Relaxed structures from a DFT study of these cases:
- Mo on Ru's site in RuAl (Pm-3m)
- Mo on Al's site in RuAl (Pm-3m)

They can include metastable forms and reference structures, such as a clean host or a free molecule. Learned potentials proposed many of the starting structures, and made any amorphous part.

A periodic cell (Al108MoRu107), relaxed in r2SCAN:
216
Lattice="8.9509 8.9509 8.9509 -8.9509 8.9509 -8.9509 -8.9509 -8.9509 8.9509" pbc="T T T"
Mo -8.815 8.951 -8.815
Ru -8.941 8.951 -6.171
Ru -8.961 5.957 -5.955
Ru -5.964 8.951 -5.964
Ru -5.92 5.919 -5.92
Al -10.442 4.464 -4.466
Al -7.468 4.464 -4.465
Al -4.455 4.455 -4.455
Al -7.462 7.459 -4.486
Al -4.465 7.468 -4.465
Al -4.465 10.434 -4.465
Ru -11.936 2.979 -2.98
Ru -8.953 2.975 -2.975
Ru -5.97 2.977 -2.978
Ru -2.987 2.988 -2.987
Ru -8.952 5.97 -2.985
Ru -5.968 5.967 -2.984
Ru -2.978 5.969 -2.978
Ru -5.97 8.951 -2.986
Ru -2.974 8.951 -2.974
Ru -2.978 11.933 -2.978
Al -10.45 1.485 -1.486
Al -7.457 1.486 -1.486
Al -10.443 4.475 -1.492
Al -7.462 4.476 -1.493
Al -4.482 4.482 -1.494
Al -1.482 4.467 -1.482
Al -7.463 7.464 -1.499
Al -4.477 7.461 -1.493
Al -1.485 7.456 -1.485
Al -4.477 10.441 -1.493
Al -1.485 10.446 -1.485
Al -1.482 13.435 -1.482
Ru -15.122 0 0.009
Ru -11.962 0 0.001
Ru -8.953 0 0.002
Ru -5.961 0 0.002
Ru -2.922 0 0.006
Ru 0.006 2.881 0.006
Ru -11.936 2.981 -0.001
Ru -8.952 2.982 0
Ru -5.97 2.985 -0.001
Ru -2.997 2.996 -0.011
Ru -8.951 5.968 -0.001
Ru -5.973 5.973 -0.002
Ru -2.985 5.969 -0.001
Ru 0.001 5.954 0.001
Ru -5.969 8.951 -0.001
Ru -2.983 8.951 0
Ru 0.002 8.951 0.002
Ru -2.985 11.933 -0.001
Ru 0.001 11.948 0.001
Ru 0.006 15.021 0.006
Al -10.45 -1.487 1.488
Al -7.457 -1.488 1.488
Al -13.437 1.491 1.489
Al -10.45 1.487 1.488
Al -7.457 1.488 1.488
Al -4.474 1.492 1.489
Al -1.595 1.581 1.543
Al -10.444 4.475 1.489
Al -7.461 4.475 1.49
Al -4.482 4.481 1.487
Al -1.491 4.47 1.485
Al 1.492 4.476 1.492
Al -7.462 7.463 1.494
Al -4.476 7.46 1.491
Al -1.487 7.455 1.488
Al 1.489 7.455 1.489
Al -4.476 10.441 1.491
Al -1.487 10.447 1.488
Al 1.489 10.447 1.489
Al -1.491 13.432 1.485
Al 1.492 13.426 1.492
Al 1.61 1.651 1.61
Al 1.61 16.251 1.61
Ru -11.935 -2.984 2.983
Ru -8.953 -2.978 2.978
Ru -5.97 -2.983 2.981
Ru -3.008 -3.009 3.008
Ru -11.937 0 2.981
Ru -8.952 0 2.982
Ru -5.969 0 2.984
Ru -2.989 0 2.988
Ru -11.935 2.984 2.983
Ru -8.953 2.978 2.978
Ru -5.97 2.983 2.981
Ru -3.008 3.009 3.008
Ru -0.01 2.994 2.996
Ru 3.03 3.032 3.03
Ru -8.952 5.966 2.981
Ru -5.969 5.968 2.98
Ru -2.983 5.97 2.981
Ru -0.001 5.968 2.984
Ru 2.986 5.97 2.986
Ru -5.967 8.951 2.982
Ru -2.978 8.951 2.978
Ru 0 8.951 2.983
Ru 2.981 8.951 2.981
Ru -2.983 11.932 2.981
Ru -0.001 11.934 2.984
Ru 2.986 11.931 2.986
Al -10.445 -4.469 4.469
Al -7.464 -4.47 4.469
Al -4.476 -4.475 4.475
Al -10.444 -1.49 4.474
Al -7.46 -1.491 4.475
Al -4.482 -1.487 4.48
Al -1.487 -1.483 4.459
Al -10.444 1.49 4.474
Al -7.46 1.491 4.475
Al -4.482 1.487 4.48
Al -1.487 1.483 4.459
Al 1.489 1.491 4.465
Al -10.445 4.469 4.469
Al -7.464 4.47 4.469
Al -4.476 4.475 4.475
Al -1.491 4.486 4.485
Al 1.483 4.487 4.486
Al 4.495 4.496 4.495
Al -7.462 7.459 4.477
Al -4.471 7.464 4.469
Al -1.492 7.46 4.476
Al 1.49 7.459 4.475
Al 4.475 7.461 4.475
Al -4.471 10.438 4.469
Al -1.492 10.442 4.476
Al 1.49 10.443 4.475
Al 4.475 10.441 4.475
Ru -5.943 -5.942 5.943
Ru 0.001 0 5.94
Ru -5.943 5.942 5.943
Ru -8.962 -5.955 5.954
Ru -8.952 -2.982 5.966
Ru -5.97 -2.981 5.968
Ru -2.98 -2.979 5.966
Ru -8.95 0 5.968
Ru -5.973 0 5.973
Ru -2.981 0 5.965
Ru -8.952 2.982 5.966
Ru -5.97 2.981 5.968
Ru -2.98 2.979 5.966
Ru -0.001 2.981 5.966
Ru 2.983 2.984 5.967
Ru -8.962 5.955 5.954
Ru -2.985 5.972 5.971
Ru -0.002 5.976 5.976
Ru 2.981 5.974 5.973
Ru 5.964 5.963 5.964
Ru -8.945 8.951 6.029
Ru -5.963 8.951 5.962
Ru -2.986 8.951 5.97
Ru -0.001 8.951 5.968
Ru 2.981 8.951 5.966
Ru 5.961 8.951 5.961
Al -7.408 7.37 7.356
Al 7.425 7.436 7.425
Al 7.425 10.466 7.425
Al -7.466 -4.481 7.46
Al -4.466 -4.464 7.46
Al -7.463 -1.496 7.464
Al -4.475 -1.491 7.458
Al -1.486 -1.485 7.452
Al -7.463 1.496 7.464
Al -4.475 1.491 7.458
Al -1.486 1.485 7.452
Al 1.488 1.487 7.452
Al -7.466 4.481 7.46
Al -4.466 4.464 7.46
Al -1.492 4.475 7.459
Al 1.489 4.475 7.458
Al 4.469 4.469 7.457
Al -4.492 7.468 7.464
Al -1.499 7.466 7.465
Al 1.494 7.465 7.465
Al 4.48 7.468 7.464
Al -4.492 10.434 7.464
Al 4.48 10.434 7.464
Ru -5.955 -5.957 8.941
Ru -5.967 -2.983 8.95
Ru -2.975 -2.975 8.949
Ru 0.002 0 8.949
Ru -5.967 2.983 8.95
Ru -2.975 2.975 8.949
Ru 2.978 2.978 8.949
Ru -5.955 5.957 8.941
Ru -2.985 5.97 8.949
Ru 2.981 5.966 8.95
Ru 5.954 5.955 8.94
Ru -5.968 0 8.951
Ru -2.983 0 8.95
Ru 0 2.982 8.95
Ru -0.001 5.968 8.951
Al -4.465 -4.464 10.434
Al -4.476 -1.492 10.441
Al -1.486 -1.486 10.444
Al -4.476 1.492 10.441
Al -1.486 1.486 10.444
Al 1.488 1.488 10.445
Al -4.465 4.464 10.434
Al -1.493 4.476 10.44
Al 1.49 4.475 10.441
Al 4.469 4.47 10.438
Al -4.486 7.459 10.44
Al 4.477 7.459 10.44
Al 7.356 7.37 10.494
Ru -2.978 -2.977 11.932
Ru -2.985 0 11.932
Ru 0.002 0 11.94
Ru -2.978 2.977 11.932
Ru -0.001 2.985 11.932
Ru 2.981 2.983 11.931
Al -1.487 -1.483 13.431
Al -1.487 1.483 13.431
Al 1.489 1.492 13.428
Al 1.543 1.581 16.307

A periodic cell (Al107MoRu108), relaxed in r2SCAN:
216
Lattice="8.9509 8.9509 8.9509 -8.9509 8.9509 -8.9509 -8.9509 -8.9509 8.9509" pbc="T T T"
Ru -8.954 5.973 -5.965
Ru -5.965 5.973 -5.965
Ru -5.962 8.945 -5.962
Al -10.441 4.475 -4.477
Al -7.459 4.478 -4.477
Al -4.477 4.475 -4.477
Al -7.459 7.449 -4.466
Al -4.461 7.444 -4.461
Al -4.466 10.443 -4.466
Ru -8.95 2.983 -2.984
Ru -5.968 2.983 -2.984
Ru -8.951 5.963 -2.98
Ru -5.967 5.963 -2.98
Ru -2.984 5.967 -2.984
Ru -5.965 8.948 -2.989
Ru -2.98 8.951 -2.98
Ru -2.98 11.934 -2.98
Al -10.445 1.492 -1.49
Al -7.459 1.492 -1.492
Al -4.473 1.492 -1.49
Al -10.442 4.474 -1.49
Al -7.459 4.473 -1.489
Al -4.476 4.474 -1.49
Al -1.506 4.49 -1.506
Al -7.459 7.461 -1.494
Al -4.477 7.46 -1.492
Al -1.49 7.459 -1.49
Al -4.477 10.443 -1.494
Al -1.489 10.443 -1.489
Al -1.49 13.426 -1.49
Ru -8.952 0.001 0.001
Ru -5.966 0.001 0.001
Ru -11.94 2.986 -0.003
Ru -8.952 2.983 0.001
Ru -5.966 2.983 0.001
Ru -2.978 2.986 -0.003
Ru -0.005 2.989 -0.005
Ru -8.95 5.967 0.001
Ru -5.968 5.967 0.001
Ru -2.988 5.971 0
Ru -0.003 5.962 -0.003
Ru -5.968 8.952 -0.001
Ru -2.984 8.952 0.001
Ru 0.001 8.95 0.001
Ru -2.984 11.934 0.001
Ru 0.001 11.935 0.001
Ru -0.003 14.924 -0.003
Al -10.445 -1.49 1.492
Al -7.459 -1.492 1.492
Al -4.473 -1.49 1.492
Al -13.409 1.492 1.492
Al -10.446 1.492 1.492
Al -7.459 1.492 1.492
Al -4.472 1.492 1.492
Al -1.509 1.492 1.492
Mo 1.492 1.492 1.492
Al -10.445 4.474 1.492
Al -7.459 4.475 1.492
Al -4.473 4.474 1.492
Al -1.501 4.485 1.492
Al 1.492 4.493 1.492
Al -7.459 7.459 1.492
Al -4.478 7.462 1.492
Al -1.49 7.457 1.492
Al 1.492 7.456 1.492
Al -4.476 10.443 1.492
Al -1.492 10.443 1.492
Al 1.492 10.443 1.492
Al -1.49 13.428 1.492
Al 1.492 13.43 1.492
Al 1.492 16.392 1.492
Ru -8.95 -2.984 2.983
Ru -5.968 -2.984 2.983
Ru -11.94 -0.003 2.986
Ru -8.952 0.001 2.983
Ru -5.966 0.001 2.983
Ru -2.978 -0.003 2.986
Ru -0.005 -0.005 2.989
Ru -11.94 2.986 2.986
Ru -8.952 2.983 2.983
Ru -5.966 2.983 2.983
Ru -2.978 2.986 2.986
Ru -0.005 2.989 2.989
Ru 2.989 2.989 2.989
Ru -8.95 5.967 2.983
Ru -5.968 5.967 2.983
Ru -2.988 5.971 2.984
Ru -0.003 5.962 2.986
Ru 2.986 5.962 2.986
Ru -5.968 8.952 2.985
Ru -2.984 8.952 2.983
Ru 0.001 8.95 2.983
Ru 2.983 8.95 2.983
Ru -2.984 11.934 2.983
Ru 0.001 11.935 2.983
Ru 2.983 11.935 2.983
Al -10.441 -4.477 4.475
Al -7.459 -4.477 4.478
Al -4.477 -4.477 4.475
Al -10.442 -1.49 4.474
Al -7.459 -1.489 4.473
Al -4.476 -1.49 4.474
Al -1.506 -1.506 4.49
Al -10.445 1.492 4.474
Al -7.459 1.492 4.475
Al -4.473 1.492 4.474
Al -1.501 1.492 4.485
Al 1.492 1.492 4.493
Al -10.442 4.474 4.474
Al -7.459 4.473 4.473
Al -4.476 4.474 4.474
Al -1.506 4.49 4.49
Al 1.492 4.485 4.485
Al 4.49 4.49 4.49
Al -7.459 7.461 4.478
Al -4.477 7.46 4.475
Al -1.49 7.459 4.474
Al 1.492 7.457 4.474
Al 4.474 7.459 4.474
Al -4.477 10.443 4.478
Al -1.489 10.443 4.473
Al 1.492 10.443 4.475
Al 4.473 10.443 4.473
Ru -8.954 -5.965 5.973
Ru -5.965 -5.965 5.973
Ru -8.951 -2.98 5.963
Ru -5.967 -2.98 5.963
Ru -2.984 -2.984 5.967
Ru -8.95 0.001 5.967
Ru -5.968 0.001 5.967
Ru -2.988 0 5.971
Ru -0.003 -0.003 5.962
Ru -8.95 2.983 5.967
Ru -5.968 2.983 5.967
Ru -2.988 2.984 5.971
Ru -0.003 2.986 5.962
Ru 2.986 2.986 5.962
Ru -8.951 5.963 5.963
Ru -5.967 5.963 5.963
Ru -2.984 5.967 5.967
Ru 0 5.971 5.971
Ru 2.984 5.971 5.971
Ru 5.967 5.967 5.967
Ru -5.965 8.948 5.973
Ru -2.98 8.951 5.963
Ru 0.001 8.952 5.967
Ru 2.983 8.952 5.967
Ru 5.963 8.951 5.963
Ru -2.98 11.934 5.963
Ru 5.963 11.934 5.963
Al -7.459 -4.466 7.449
Al -4.461 -4.461 7.444
Al -7.459 7.449 7.449
Al -4.461 7.444 7.444
Al 7.444 7.444 7.444
Al -4.466 10.443 7.449
Al 7.449 10.443 7.449
Al -7.459 -1.494 7.461
Al -4.477 -1.492 7.46
Al -1.49 -1.49 7.459
Al -7.459 1.492 7.459
Al -4.478 1.492 7.462
Al -1.49 1.492 7.457
Al 1.492 1.492 7.456
Al -7.459 4.478 7.461
Al -4.477 4.475 7.46
Al -1.49 4.474 7.459
Al 1.492 4.474 7.457
Al 4.474 4.474 7.459
Al -1.492 7.46 7.46
Al 1.492 7.462 7.462
Al 4.475 7.46 7.46
Ru -5.962 -5.962 8.945
Ru -5.965 -2.989 8.948
Ru -5.965 5.973 8.948
Ru -5.962 8.945 8.945
Ru -2.989 8.948 8.948
Ru 5.973 8.948 8.948
Ru 8.945 8.945 8.945
Ru -2.98 -2.98 8.951
Ru -5.968 -0.001 8.952
Ru -2.984 0.001 8.952
Ru 0.001 0.001 8.95
Ru -5.968 2.985 8.952
Ru -2.984 2.983 8.952
Ru 0.001 2.983 8.95
Ru 2.983 2.983 8.95
Ru -2.98 5.963 8.951
Ru 0.001 5.967 8.952
Ru 2.983 5.967 8.952
Ru 5.963 5.963 8.951
Al -4.466 -4.466 10.443
Al -4.477 -1.494 10.443
Al -1.489 -1.489 10.443
Al -4.476 1.492 10.443
Al -1.492 1.492 10.443
Al 1.492 1.492 10.443
Al -4.477 4.478 10.443
Al -1.489 4.473 10.443
Al 1.492 4.475 10.443
Al 4.473 4.473 10.443
Al -4.466 7.449 10.443
Al 7.449 7.449 10.443
Ru -2.98 -2.98 11.934
Ru -2.984 0.001 11.934
Ru 0.001 0.001 11.935
Ru -2.984 2.983 11.934
Ru 0.001 2.983 11.935
Ru 2.983 2.983 11.935
Ru -2.98 5.963 11.934
Ru 5.963 5.963 11.934
Al -1.49 -1.49 13.426
Al -1.49 1.492 13.428
Al 1.492 1.492 13.43
Ru -0.003 -0.003 14.924
Al 1.492 1.492 16.392
